Relaxed point defects in Ge2CdLi4Se6Te (Cc)

Each is one defect in a periodic cell, named by the atoms that it adds and removes. Nearby atoms may have rearranged, and its site needn't be the most stable one. Unless it was free, the lattice is the bulk crystal's, which may come from another functional.

Se in place of one Li atom (Cd4Ge8Li15Se25Te4, charge -3), loosely relaxed in r2SCAN:
56
Lattice="-9.0246 3.6223 -0.044 0.5911 0 -10.8168 -9.0246 -10.8668 -0.044" pbc="T T T"
Ge -8.684 -9.427 -10.812
Se -5.291 1.097 -10.557
Ge -4.772 -1.145 -10.253
Se -10.632 -8.38 -9.894
Ge -13.295 -5.97 -9.866
Se -10.366 -1.091 -9.922
Se -13.134 -3.509 -9.841
Se -15.934 -6.032 -9.305
Se -6.637 -2.344 -9.3
Li -9.948 1.289 -9.285
Li -9.623 -6.126 -9.161
Li -5.889 -5.283 -8.724
Se -3.152 -1.406 -8.511
Li -6.304 2.415 -8.533
Se -11.503 -5.225 -7.966
Cd -11.183 -2.654 -7.803
Cd -2.426 1.071 -7.794
Se -8.207 1.122 -7.461
Se -7.874 -6.191 -7.402
Li -7.074 -1.068 -7.106
Li -7.037 -8.475 -6.945
Se -13.457 -8.386 -6.728
Se -4.215 -4.793 -6.697
Li -3.652 -2.365 -6.194
Te -9.306 -9.798 -5.965
Li -12.554 -5.987 -5.909
Te -9.034 -2.535 -5.943
Ge -8.624 -5.04 -5.518
Ge -8.792 2.226 -5.503
Se -5.539 -1.069 -5.14
Se -14.524 -4.635 -4.973
Ge -4.94 -6.01 -4.8
Ge -5.082 1.189 -4.816
Se -10.699 1.126 -4.616
Se -10.494 -6.02 -4.444
Se -6.97 2.383 -3.893
Li -10.257 -8.441 -3.8
Se -6.88 -4.952 -3.808
Li -10.168 -1.245 -3.828
Li -6.55 -2.369 -3.086
Se -12.351 -2.167 -3.094
Se -3.448 1.416 -3.12
Cd -2.665 -1.031 -2.531
Cd -11.714 -4.682 -2.303
Li -15.381 -4.249 -2.249
Se -8.451 -1.093 -2.023
Se -8.862 -8.093 -1.823
Se -13.768 -6.146 -1.63
Li -7.516 1.168 -1.636
Se -4.657 -2.382 -1.327
Li -13.024 -8.425 -0.909
Li -4.025 -4.877 -0.747
Te -9.634 2.586 -0.664
Te -9.449 -4.695 -0.649
Se -6.247 -5.93 -0.338
Ge -9.132 -2.227 -0.095

Se in place of one Li atom (Cd4Ge8Li15Se25Te4, charge +2, atomic moments summing to 0.6 μB), loosely relaxed in r2SCAN:
56
Lattice="-9.0246 3.6223 -0.044 0.5911 0 -10.8168 -9.0246 -10.8668 -0.044" pbc="T T T"
Ge -8.33 -2.221 -10.854
Ge -8.46 -9.631 -10.686
Se -5.214 1.038 -10.448
Se -5.045 -6.217 -10.313
Ge -4.593 -1.172 -10.178
Ge -13.637 -4.929 -10.132
Se -10.313 -1.281 -9.975
Se -10.349 -8.522 -9.888
Se -6.521 -2.391 -9.26
Se -15.59 -5.992 -9.187
Li -9.864 1.176 -9.241
Li -9.936 -6.244 -8.92
Se -12.077 -5.058 -8.385
Se -3.024 -1.499 -8.439
Li -6.091 2.229 -8.371
Li -6.1 -4.888 -8.296
Cd -11.26 -2.578 -7.787
Cd -2.268 0.926 -7.713
Se -8.029 -6.136 -7.385
Se -8.129 1.143 -7.41
Li -7.008 -1.047 -7.024
Li -7.015 -8.342 -6.878
Se -13.252 -8.438 -6.706
Se -4.213 -4.773 -6.645
Li -12.586 -6.036 -6.08
Li -3.536 -2.336 -6.074
Te -9.133 -2.481 -6.001
Te -9.152 -9.767 -5.934
Ge -8.646 -4.932 -5.504
Ge -8.701 2.249 -5.455
Se -5.433 -1.021 -5.079
Se -14.41 -4.638 -5.036
Ge -4.926 -5.991 -4.754
Ge -4.924 1.212 -4.766
Se -10.532 -6.017 -4.535
Se -10.589 1.211 -4.494
Se -6.833 -4.792 -3.906
Li -10.223 -8.387 -3.847
Li -10.174 -1.185 -3.816
Se -6.846 2.365 -3.836
Li -15.338 -5.941 -3.077
Li -6.336 -2.267 -3.059
Se -12.379 -9.34 -3.048
Se -12.37 -2.104 -3.043
Cd -11.743 -4.613 -2.673
Cd -2.571 -0.934 -2.463
Se -8.382 -1.227 -2.031
Se -8.414 -8.438 -1.866
Li -7.273 1 -1.648
Se -4.526 -2.365 -1.278
Se -13.552 -6.076 -1.245
Se -7.697 -6.24 -1.072
Li -12.871 -1.125 -0.802
Li -12.93 -8.572 -0.707
Te -9.433 2.491 -0.666
Te -9.804 -4.708 -0.351

Se in place of one Li atom (Cd4Ge8Li15Se25Te4, charge -2, atomic moments summing to 0.6 μB), relaxed in r2SCAN:
56
Lattice="-9.0246 3.6223 -0.044 0.5911 0 -10.8168 -9.0246 -10.8668 -0.044" pbc="T T T"
Ge -8.608 -9.471 -10.843
Se -5.271 1.107 -10.535
Ge -4.745 -1.134 -10.233
Se -13.13 -3.246 -9.976
Se -10.55 -8.468 -9.893
Ge -13.368 -5.632 -9.938
Se -10.344 -1.103 -9.901
Se -15.813 -6.049 -9.275
Se -6.64 -2.306 -9.295
Li -9.938 1.28 -9.275
Li -9.627 -6.192 -9.206
Li -5.986 -5.069 -8.684
Se -3.144 -1.448 -8.493
Li -6.288 2.33 -8.495
Se -11.637 -5.366 -8.096
Cd -11.237 -2.734 -7.839
Cd -2.396 1.009 -7.78
Se -7.904 -6.193 -7.408
Se -8.218 1.101 -7.439
Li -7.11 -1.091 -7.07
Li -7.033 -8.466 -6.899
Se -13.441 -8.454 -6.733
Se -4.218 -4.832 -6.688
Li -3.647 -2.392 -6.17
Te -9.278 -9.816 -5.966
Te -9.121 -2.583 -5.977
Li -12.622 -6.07 -5.942
Ge -8.636 -5.06 -5.511
Ge -8.781 2.212 -5.483
Se -5.548 -1.107 -5.123
Se -14.517 -4.663 -4.931
Ge -4.95 -6.025 -4.791
Ge -5.084 1.149 -4.808
Se -10.697 1.145 -4.584
Se -10.537 -6.064 -4.502
Se -6.946 2.37 -3.888
Li -10.22 -8.469 -3.796
Se -6.9 -4.974 -3.806
Li -10.198 -1.243 -3.826
Li -6.533 -2.374 -3.061
Se -12.388 -2.177 -3.064
Se -3.44 1.438 -3.125
Cd -2.624 -0.991 -2.502
Cd -11.667 -4.688 -2.392
Li -6.333 -7.77 -2.238
Se -8.452 -1.108 -2.032
Se -8.802 -8.1 -1.822
Li -7.46 1.131 -1.648
Se -13.751 -6.127 -1.53
Se -4.636 -2.334 -1.326
Li -12.988 -8.476 -0.883
Li -4.027 -4.79 -0.763
Te -9.57 2.547 -0.663
Te -9.482 -4.69 -0.645
Se -6.397 -5.753 -0.306
Ge -9.126 -2.224 -0.097

Se in place of one Cd atom (Cd3Ge8Li16Se25Te4, charge +2), loosely relaxed in r2SCAN:
56
Lattice="-9.0246 3.6223 -0.044 0.5911 0 -10.8168 -9.0246 -10.8668 -0.044" pbc="T T T"
Ge -8.417 -9.479 -10.827
Se -5.087 -6.142 -10.368
Se -5.208 1.008 -10.437
Ge -13.695 -4.777 -10.175
Ge -4.59 -1.199 -10.146
Se -10.347 -8.482 -9.893
Se -10.197 -1.245 -9.888
Li -9.849 -6.121 -9.191
Se -15.573 -5.951 -9.22
Se -6.507 -2.426 -9.244
Li -9.875 1.28 -9.158
Se -12.023 -5.004 -8.36
Li -6.111 -4.947 -8.385
Se -3.062 -1.51 -8.367
Li -6.147 2.271 -8.409
Se -11.371 -2.593 -7.904
Cd -2.262 0.954 -7.766
Se -8.094 -6.143 -7.417
Se -8.16 1.173 -7.37
Li -6.994 -0.97 -7.15
Li -7.115 -8.383 -6.931
Se -13.317 -8.487 -6.715
Se -4.257 -4.833 -6.555
Te -9.316 -2.556 -6.159
Li -12.678 -6.082 -6.017
Li -3.598 -2.261 -5.999
Te -9.235 -9.757 -5.91
Ge -8.78 -5.095 -5.498
Ge -8.744 2.281 -5.42
Se -5.622 -1.057 -5.062
Se -14.556 -4.69 -5.031
Ge -5.002 1.186 -4.752
Ge -4.993 -6.103 -4.664
Se -10.65 -6.052 -4.478
Se -10.635 1.218 -4.472
Se -6.925 -4.782 -3.907
Li -10.272 -1.169 -3.803
Se -6.894 2.358 -3.808
Li -10.187 -8.464 -3.695
Se -12.443 -9.401 -3.051
Li -15.455 -5.956 -2.953
Se -12.427 -2.176 -2.996
Li -6.369 -2.191 -2.917
Cd -11.571 -4.609 -2.378
Cd -2.525 -0.943 -2.37
Se -8.489 -1.16 -1.979
Se -8.377 -8.325 -1.92
Li -7.255 -6.117 -1.559
Li -7.359 1.058 -1.577
Se -13.539 -6.036 -1.184
Se -4.502 -2.418 -1.227
Li -12.934 -8.552 -0.693
Li -12.855 -1.193 -0.673
Te -9.44 -4.797 -0.549
Te -9.448 2.546 -0.549
Ge -8.9 -2.38 -0.052

Se in place of one Cd atom (Cd3Ge8Li16Se25Te4, charge +1, atomic moments summing to 0.6 μB), loosely relaxed in r2SCAN:
56
Lattice="-9.0246 3.6223 -0.044 0.5911 0 -10.8168 -9.0246 -10.8668 -0.044" pbc="T T T"
Ge -8.448 -9.496 -10.84
Se -5.227 0.973 -10.458
Se -5.164 -6.208 -10.419
Ge -13.695 -4.832 -10.158
Ge -4.572 -1.227 -10.162
Se -10.366 -8.475 -9.904
Se -10.049 -1.24 -9.908
Se -6.455 -2.497 -9.274
Se -15.641 -5.962 -9.235
Li -9.866 1.261 -9.175
Li -9.956 -6.08 -9.138
Se -12.13 -5.081 -8.402
Li -5.986 -5.024 -8.354
Se -3.049 -1.503 -8.368
Li -6.137 2.311 -8.432
Se -11.031 -2.195 -7.753
Cd -2.277 0.974 -7.778
Se -8.11 -5.998 -7.419
Se -8.135 1.171 -7.389
Li -6.929 -0.981 -7.185
Li -7.15 -8.28 -6.965
Se -13.314 -8.464 -6.704
Se -4.254 -4.875 -6.458
Li -12.751 -5.98 -6.105
Te -9.161 -2.374 -5.99
Li -3.619 -2.362 -6.032
Te -9.237 -9.753 -5.924
Ge -8.768 -4.973 -5.471
Ge -8.734 2.276 -5.439
Se -5.564 -1.053 -5.081
Se -14.636 -4.68 -5.01
Ge -4.992 1.191 -4.758
Ge -5.038 -6.099 -4.607
Se -10.689 -5.959 -4.554
Se -10.638 1.224 -4.499
Li -10.24 -8.379 -3.76
Se -6.963 -4.8 -3.798
Se -6.907 2.337 -3.804
Li -10.313 -1.142 -3.697
Se -12.438 -9.398 -3.05
Li -15.498 -5.968 -2.968
Li -6.262 -2.29 -2.97
Se -12.454 -2.206 -2.932
Cd -11.625 -4.66 -2.37
Cd -2.518 -0.941 -2.396
Se -8.376 -1.274 -2.052
Se -8.447 -8.38 -1.968
Li -7.339 -6.195 -1.557
Li -7.402 1.004 -1.589
Se -13.617 -6.079 -1.232
Se -4.439 -2.461 -1.218
Li -12.963 -8.53 -0.693
Li -12.856 -1.269 -0.571
Te -9.475 2.526 -0.557
Te -9.496 -4.852 -0.54
Ge -8.837 -2.451 -0.108

Se in place of one Ge atom (Cd4Ge7Li16Se25Te4, charge +2), loosely relaxed in r2SCAN:
56
Lattice="-9.0246 3.6223 -0.044 0.5911 0 -10.8168 -9.0246 -10.8668 -0.044" pbc="T T T"
Se -8.439 -9.593 -10.721
Ge -8.514 -2.103 -10.627
Se -5.237 -6.199 -10.417
Se -5.078 1.141 -10.367
Ge -13.606 -4.773 -10.214
Ge -4.634 -1.111 -10.096
Se -10.214 -8.344 -9.811
Se -10.501 -1.295 -9.723
Li -9.752 -5.787 -9.348
Se -15.492 -5.984 -9.203
Li -9.893 1.053 -9.171
Se -6.599 -2.23 -9.124
Se -12.062 -5.206 -8.47
Li -6.2 -4.94 -8.37
Se -2.973 -1.431 -8.447
Li -6.004 2.27 -8.318
Cd -2.218 0.976 -7.66
Cd -11.383 -2.76 -7.642
Se -8.084 1.261 -7.455
Se -8.204 -6.093 -7.375
Li -7.072 -8.262 -6.934
Li -7.21 -0.999 -6.927
Se -4.324 -4.852 -6.653
Se -13.199 -8.437 -6.628
Li -3.628 -2.4 -6.181
Li -12.596 -5.989 -6.038
Te -9.149 -9.715 -5.842
Te -9.241 -2.544 -5.835
Ge -8.71 2.283 -5.482
Ge -8.764 -5.011 -5.408
Se -14.503 -4.654 -5.051
Se -5.499 -1.073 -5.113
Ge -4.916 1.142 -4.756
Ge -4.985 -6.027 -4.728
Se -10.632 1.176 -4.665
Se -10.63 -6.062 -4.4
Se -6.827 2.349 -3.875
Se -6.918 -4.916 -3.798
Li -10.303 -1.132 -3.775
Li -10.358 -8.491 -3.713
Li -6.474 -2.329 -3.133
Li -15.376 -5.996 -3.041
Se -12.478 -2.047 -2.996
Se -3.42 1.266 -2.901
Cd -11.632 -4.483 -2.485
Cd -2.58 -1.248 -2.434
Se -8.453 -8.521 -1.874
Li -6.65 0.91 -1.788
Se -8.734 -0.614 -1.701
Li -7.33 -6.211 -1.576
Se -13.522 -6.001 -1.284
Se -4.748 -2.37 -1.219
Te -9.357 -4.446 -0.771
Te -9.312 1.774 -0.804
Li -12.824 -8.428 -0.703
Li -3.988 -4.786 -0.617

Se in place of one Ge atom (Cd4Ge7Li16Se25Te4, charge +1, atomic moments summing to 0.7 μB), loosely relaxed in r2SCAN:
56
Lattice="-9.0246 3.6223 -0.044 0.5911 0 -10.8168 -9.0246 -10.8668 -0.044" pbc="T T T"
Se -8.52 -9.623 -10.831
Ge -8.51 -2.062 -10.688
Se -5.257 -6.283 -10.374
Se -5.146 1.094 -10.365
Ge -13.578 -4.854 -10.079
Ge -4.646 -1.145 -10.102
Se -10.377 -8.401 -9.937
Se -10.466 -1.197 -9.743
Li -9.685 -5.946 -9.366
Se -6.611 -2.263 -9.152
Li -9.859 1.181 -9.229
Se -15.311 -6.102 -9.027
Se -11.869 -5.12 -8.45
Li -6.163 -4.975 -8.367
Se -3.007 -1.456 -8.426
Li -6.001 2.265 -8.305
Cd -2.222 0.983 -7.756
Cd -11.301 -2.666 -7.659
Se -8.09 1.225 -7.439
Se -8.155 -6.119 -7.347
Li -7.006 -8.314 -6.947
Li -7.174 -1.025 -6.941
Se -13.188 -8.451 -6.635
Se -4.305 -4.848 -6.621
Li -12.59 -5.953 -6.135
Li -3.637 -2.396 -6.137
Te -9.171 -9.718 -5.919
Te -9.195 -2.525 -5.804
Ge -8.728 2.291 -5.491
Ge -8.753 -5.017 -5.398
Se -5.517 -1.074 -5.076
Se -14.473 -4.666 -5.022
Ge -4.931 1.15 -4.764
Ge -4.981 -6.034 -4.701
Se -10.639 1.195 -4.625
Se -10.661 -6.024 -4.434
Se -6.839 2.37 -3.888
Li -10.406 -8.469 -3.811
Se -6.922 -4.935 -3.761
Li -10.268 -1.119 -3.721
Li -6.551 -2.3 -3.069
Li -15.411 -5.953 -2.994
Se -12.461 -2.058 -2.978
Se -3.446 1.304 -2.909
Cd -11.654 -4.515 -2.447
Cd -2.556 -1.177 -2.396
Se -8.563 -8.534 -2.016
Li -6.664 0.896 -1.807
Se -8.719 -0.561 -1.702
Li -7.362 -6.319 -1.543
Se -13.546 -5.996 -1.244
Se -4.72 -2.384 -1.228
Te -9.367 -4.446 -0.766
Te -9.274 2.041 -0.805
Li -12.948 -8.423 -0.73
Li -4.026 -4.844 -0.584

Te in place of one Li atom (Cd4Ge8Li15Se24Te5, charge +1), loosely relaxed in r2SCAN:
56
Lattice="-9.0246 3.6223 -0.044 0.5911 0 -10.8168 -9.0246 -10.8668 -0.044" pbc="T T T"
Ge -8.429 -2.247 -10.792
Se -5.254 -6.121 -10.583
Se -5.164 1.075 -10.433
Ge -13.744 -4.734 -10.333
Ge -4.637 -1.159 -10.131
Se -10.337 -8.415 -9.966
Se -10.35 -1.213 -9.89
Se -15.637 -5.942 -9.38
Se -6.56 -2.346 -9.206
Li -9.865 1.155 -9.159
Li -10.093 -6.025 -9.041
Se -12.387 -5.092 -8.46
Li -6.172 -4.982 -8.462
Li -6.132 2.39 -8.468
Se -3.045 -1.493 -8.401
Cd -11.37 -2.726 -7.926
Cd -2.035 0.876 -7.928
Se -8.18 -6.159 -7.366
Se -8.041 1.143 -7.406
Li -6.928 -8.316 -7.099
Li -7.114 -1.121 -6.973
Se -13.204 -8.691 -6.721
Se -4.26 -4.772 -6.717
Li -3.568 -2.356 -6.083
Te -9.067 -9.763 -6.003
Te -9.296 -2.552 -6.003
Ge -8.625 -4.936 -5.464
Ge -8.681 2.242 -5.476
Te -12.541 -6.321 -5.328
Se -14.598 -4.472 -4.985
Se -5.516 -1.155 -5.036
Ge -4.883 -5.848 -4.741
Ge -4.964 1.056 -4.688
Se -10.591 1.218 -4.542
Se -10.286 -6.036 -4.022
Li -10.162 -8.668 -3.77
Se -6.838 -4.781 -3.801
Li -10.085 -1.138 -3.785
Se -6.851 2.314 -3.826
Se -12.318 -2.005 -3.051
Li -15.485 -5.985 -3.043
Se -3.365 1.377 -2.977
Li -6.421 -2.223 -2.921
Cd -2.538 -1.065 -2.37
Cd -11.668 -4.38 -2.132
Se -8.42 -8.413 -2.015
Se -8.424 -1.134 -1.918
Li -7.501 -6.13 -1.624
Li -7.366 1.091 -1.534
Se -13.61 -6.008 -1.377
Se -4.576 -2.392 -1.213
Li -12.927 -8.454 -0.742
Li -12.932 -1.165 -0.695
Te -9.499 2.509 -0.543
Te -9.538 -4.71 -0.397
Ge -9.054 -9.516 -0.085

Te in place of one Li atom (Cd4Ge8Li15Se24Te5, charge +3), loosely relaxed in r2SCAN:
56
Lattice="-9.0246 3.6223 -0.044 0.5911 0 -10.8168 -9.0246 -10.8668 -0.044" pbc="T T T"
Ge -8.479 -9.631 -10.566
Se -5.191 1.044 -10.4
Se -5.181 -6.284 -10.187
Ge -13.656 -5.013 -10.1
Ge -4.568 -1.165 -10.147
Se -10.32 -1.385 -10.007
Se -10.38 -8.539 -9.835
Li -9.854 1.109 -9.311
Se -6.52 -2.367 -9.234
Se -15.592 -6.055 -9.105
Li -9.938 -6.238 -9.031
Se -12.052 -5.056 -8.402
Se -2.98 -1.531 -8.445
Li -6.137 2.152 -8.32
Li -6.22 -4.785 -8.217
Cd -11.284 -2.571 -7.786
Cd -2.305 0.9 -7.654
Se -8.119 -6.115 -7.401
Se -8.197 1.088 -7.396
Li -7.031 -1.056 -6.985
Li -7.077 -8.314 -6.868
Se -13.276 -8.43 -6.704
Se -4.241 -4.77 -6.668
Li -12.639 -6.024 -6.079
Li -3.513 -2.331 -6.077
Te -9.224 -2.434 -5.973
Te -9.169 -9.798 -5.918
Ge -8.804 -4.894 -5.569
Ge -8.737 2.217 -5.446
Se -5.407 -1.021 -5.092
Se -14.492 -4.605 -5.009
Ge -4.956 -5.975 -4.777
Ge -4.932 1.219 -4.767
Se -10.58 -6.04 -4.501
Se -10.62 1.201 -4.457
Se -6.866 -4.595 -4.087
Li -10.217 -8.434 -3.825
Se -6.871 2.329 -3.842
Li -10.244 -1.181 -3.736
Li -15.362 -6.053 -3.073
Se -12.404 -9.321 -3.037
Se -12.486 -2.084 -2.992
Li -6.303 -2.087 -3.015
Cd -11.809 -4.589 -2.692
Cd -2.618 -0.919 -2.474
Se -8.387 -1.145 -2.018
Se -8.387 -8.517 -1.809
Li -7.217 1.037 -1.606
Te -7.352 -6.125 -1.516
Se -13.552 -6.084 -1.236
Se -4.531 -2.38 -1.244
Li -12.927 -8.583 -0.694
Li -12.939 -1.14 -0.696
Te -9.406 2.548 -0.724
Te -9.631 -4.737 -0.493
Ge -8.87 -2.192 -0.043

Te in place of one Li atom (Cd4Ge8Li15Se24Te5, charge -1), loosely relaxed in r2SCAN:
56
Lattice="-9.0246 3.6223 -0.044 0.5911 0 -10.8168 -9.0246 -10.8668 -0.044" pbc="T T T"
Ge -8.478 -2.337 -10.805
Se -5.31 -6.119 -10.643
Se -5.186 1.034 -10.531
Ge -13.735 -4.715 -10.306
Ge -4.66 -1.198 -10.17
Se -10.365 -8.455 -9.948
Se -10.369 -1.256 -9.89
Se -15.672 -5.892 -9.308
Se -6.574 -2.368 -9.234
Li -9.942 1.12 -9.208
Li -10.074 -6.21 -8.662
Li -6.33 2.363 -8.641
Li -5.974 -4.954 -8.458
Se -12.385 -5.122 -8.435
Se -3.097 -1.561 -8.42
Cd -2.178 0.857 -7.899
Cd -11.334 -2.788 -7.846
Se -8.167 1.143 -7.445
Se -7.926 -6.049 -7.298
Li -6.989 -1.008 -7.049
Se -13.466 -8.889 -6.935
Li -6.936 -8.322 -6.804
Se -4.15 -4.774 -6.664
Te -9.142 -2.433 -6.082
Li -3.569 -2.376 -6.029
Te -9.27 -9.722 -5.918
Te -11.657 -7.005 -5.783
Ge -8.691 2.3 -5.493
Ge -8.421 -4.782 -5.422
Se -14.139 -4.579 -5.053
Se -5.544 -1.167 -5.009
Ge -4.99 1.067 -4.762
Ge -4.818 -5.957 -4.718
Se -10.565 1.193 -4.517
Se -10.073 -5.782 -4.04
Se -6.834 2.352 -3.853
Li -10.318 -8.431 -3.765
Se -6.672 -4.704 -3.753
Li -10.054 -1.183 -3.835
Li -15.41 -5.805 -3.192
Se -12.249 -1.975 -3.018
Se -3.414 1.344 -3.002
Li -6.358 -2.258 -2.902
Cd -2.525 -1.061 -2.413
Cd -11.692 -4.429 -2.288
Se -8.466 -8.443 -2.034
Se -8.416 -1.247 -1.936
Li -7.644 -6.09 -1.669
Li -7.428 1.047 -1.622
Se -13.655 -6.006 -1.369
Se -4.527 -2.437 -1.215
Li -12.943 -8.429 -0.773
Li -12.932 -1.239 -0.703
Te -9.504 2.503 -0.529
Te -9.678 -4.787 -0.284
Ge -9.039 -9.506 -0.058

Te in place of one Li atom (Cd4Ge8Li15Se24Te5, charge -3), relaxed in r2SCAN:
56
Lattice="-9.0246 3.6223 -0.044 0.5911 0 -10.8168 -9.0246 -10.8668 -0.044" pbc="T T T"
Ge -8.425 -9.858 -10.859
Se -5.311 -6.339 -10.532
Ge -8.473 -1.304 -10.51
Te -9.261 -6.088 -10.43
Se -5.19 0.96 -10.305
Ge -13.671 -4.875 -10.119
Se -10.345 -8.815 -9.978
Ge -4.559 -1.284 -9.903
Se -10.918 -1.104 -9.819
Se -15.607 -6.132 -9.266
Li -9.856 1.019 -9.119
Se -6.172 -2.565 -8.835
Li -6.088 -5.1 -8.436
Se -12.181 -5.148 -8.34
Se -2.792 -1.358 -8.311
Li -6 2.296 -8.326
Se -8.39 -6.007 -7.792
Cd -11.329 -2.684 -7.77
Cd -11.215 -9.801 -7.667
Se -8.025 1.183 -7.357
Li -7.106 -8.124 -7.183
Li -7.099 -1.168 -6.925
Se -13.232 -8.412 -6.564
Se -4.385 -4.915 -6.526
Li -3.793 -2.424 -6.285
Te -9.076 -9.659 -5.866
Li -12.663 -5.881 -5.937
Te -9.21 -2.618 -5.911
Ge -8.615 -5.152 -5.444
Ge -8.712 2.318 -5.45
Se -14.673 -4.597 -5.069
Se -5.5 -1.077 -4.959
Ge -4.93 1.148 -4.68
Se -1.695 -2.281 -4.628
Ge -5.045 -6.006 -4.548
Se -10.648 -6.016 -4.34
Li -10.298 -1.083 -3.954
Se -6.823 2.393 -3.815
Li -10.235 -8.4 -3.664
Se -6.897 -4.89 -3.49
Li -15.222 -5.943 -3.003
Se -12.363 -2.128 -2.972
Se -3.368 1.382 -2.899
Li -6.708 -2.225 -2.84
Cd -11.38 -4.499 -2.281
Cd -2.556 -1.127 -2.334
Se -8.673 -0.756 -2.154
Se -8.369 -8.821 -2.035
Li -7.092 0.996 -1.637
Li -7.735 -6.484 -1.418
Se -13.436 -6.033 -1.21
Se -4.672 -2.313 -1.189
Te -8.99 -3.735 -0.913
Li -4.169 -4.815 -0.726
Li -12.985 -8.535 -0.642
Te -9.373 2.165 -0.626

Te in place of one Li atom (Cd4Ge8Li15Se24Te5, charge +2, atomic moments summing to 0.6 μB), loosely relaxed in r2SCAN:
56
Lattice="-9.0246 3.6223 -0.044 0.5911 0 -10.8168 -9.0246 -10.8668 -0.044" pbc="T T T"
Ge -8.351 -2.215 -10.849
Ge -8.426 -9.609 -10.715
Se -5.209 1.027 -10.428
Se -5.075 -6.278 -10.118
Ge -13.666 -5.016 -10.103
Ge -4.6 -1.182 -10.145
Se -10.31 -1.28 -9.957
Se -10.36 -8.6 -9.864
Se -6.555 -2.374 -9.234
Li -9.875 1.159 -9.224
Li -9.915 -6.286 -9.119
Se -15.597 -6.087 -9.145
Se -12.021 -5.124 -8.425
Se -3.037 -1.526 -8.409
Li -6.115 2.168 -8.345
Li -6.194 -4.807 -8.239
Cd -11.338 -2.613 -7.862
Cd -2.276 0.904 -7.681
Se -8.121 -6.13 -7.452
Se -8.161 1.114 -7.376
Li -7.078 -1.082 -6.966
Li -7.119 -8.358 -6.905
Se -13.271 -8.457 -6.701
Se -4.229 -4.776 -6.661
Li -12.65 -6.038 -6.112
Te -9.299 -2.462 -5.994
Li -3.545 -2.338 -6.045
Te -9.206 -9.797 -5.874
Ge -8.847 -4.93 -5.618
Ge -8.715 2.227 -5.423
Se -5.442 -1.018 -5.069
Se -14.507 -4.628 -5.044
Ge -4.977 -5.998 -4.797
Ge -4.925 1.215 -4.748
Se -10.602 -6.09 -4.54
Se -10.611 1.188 -4.466
Se -6.889 -4.587 -4.172
Se -6.854 2.348 -3.817
Li -10.127 -8.439 -3.679
Li -10.277 -1.202 -3.721
Se -12.38 -9.356 -3.032
Li -15.423 -5.973 -3.019
Se -12.539 -2.118 -2.972
Li -6.314 -2.115 -2.994
Cd -11.825 -4.634 -2.719
Cd -2.549 -0.939 -2.431
Se -8.409 -1.185 -2.018
Se -8.337 -8.414 -1.814
Li -7.291 1.028 -1.612
Te -7.083 -5.598 -1.446
Se -13.554 -6.104 -1.243
Se -4.521 -2.379 -1.241
Li -12.914 -8.597 -0.69
Li -12.919 -1.135 -0.65
Te -9.428 2.481 -0.635
Te -9.602 -4.736 -0.546

Te in place of one Li atom (Cd4Ge8Li15Se24Te5, charge -2, atomic moments summing to 0.6 μB), loosely relaxed in r2SCAN:
56
Lattice="-9.0246 3.6223 -0.044 0.5911 0 -10.8168 -9.0246 -10.8668 -0.044" pbc="T T T"
Ge -8.364 -9.877 -10.85
Ge -8.458 -1.684 -10.686
Se -5.281 -6.244 -10.53
Te -9.333 -6.314 -10.445
Se -5.121 1.07 -10.305
Ge -13.657 -4.793 -10.119
Se -10.355 -8.984 -9.955
Ge -4.605 -1.186 -9.951
Se -10.698 -1.117 -9.785
Se -15.579 -6.068 -9.254
Se -6.427 -2.342 -8.986
Li -9.894 1.108 -9.046
Li -6.226 -4.99 -8.474
Se -12.121 -5.089 -8.391
Se -2.959 -1.457 -8.26
Li -6.011 2.338 -8.303
Se -8.46 -5.996 -7.795
Cd -11.371 -2.642 -7.697
Cd -2.217 0.945 -7.558
Se -8.041 1.239 -7.329
Li -7.147 -8.081 -7.176
Li -7.164 -1.086 -6.86
Se -13.228 -8.447 -6.566
Se -4.433 -4.824 -6.603
Li -3.691 -2.433 -6.073
Li -12.659 -5.9 -6.036
Te -9.239 -2.576 -5.864
Te -9.096 -9.65 -5.84
Ge -8.654 -5.117 -5.479
Ge -8.688 2.347 -5.399
Se -14.63 -4.575 -5.134
Se -5.506 -1.075 -4.965
Ge -4.926 1.146 -4.664
Ge -5.059 -5.969 -4.629
Se -10.641 1.316 -4.549
Se -10.673 -6.038 -4.429
Li -10.201 -1.095 -3.814
Se -6.801 2.412 -3.792
Li -10.259 -8.387 -3.657
Se -6.916 -4.923 -3.544
Li -15.222 -5.919 -3.067
Se -12.381 -2.079 -3.033
Li -6.565 -2.315 -2.875
Se -3.365 1.376 -2.884
Cd -11.556 -4.524 -2.445
Cd -2.506 -1.084 -2.254
Se -8.379 -8.878 -2.059
Se -8.447 -0.841 -2.083
Li -7.094 1.102 -1.581
Li -7.677 -6.558 -1.424
Se -13.497 -5.988 -1.224
Te -9.113 -4.033 -1.054
Se -4.624 -2.328 -1.136
Li -12.918 -8.447 -0.666
Li -4.041 -4.821 -0.696
Te -9.366 2.145 -0.517
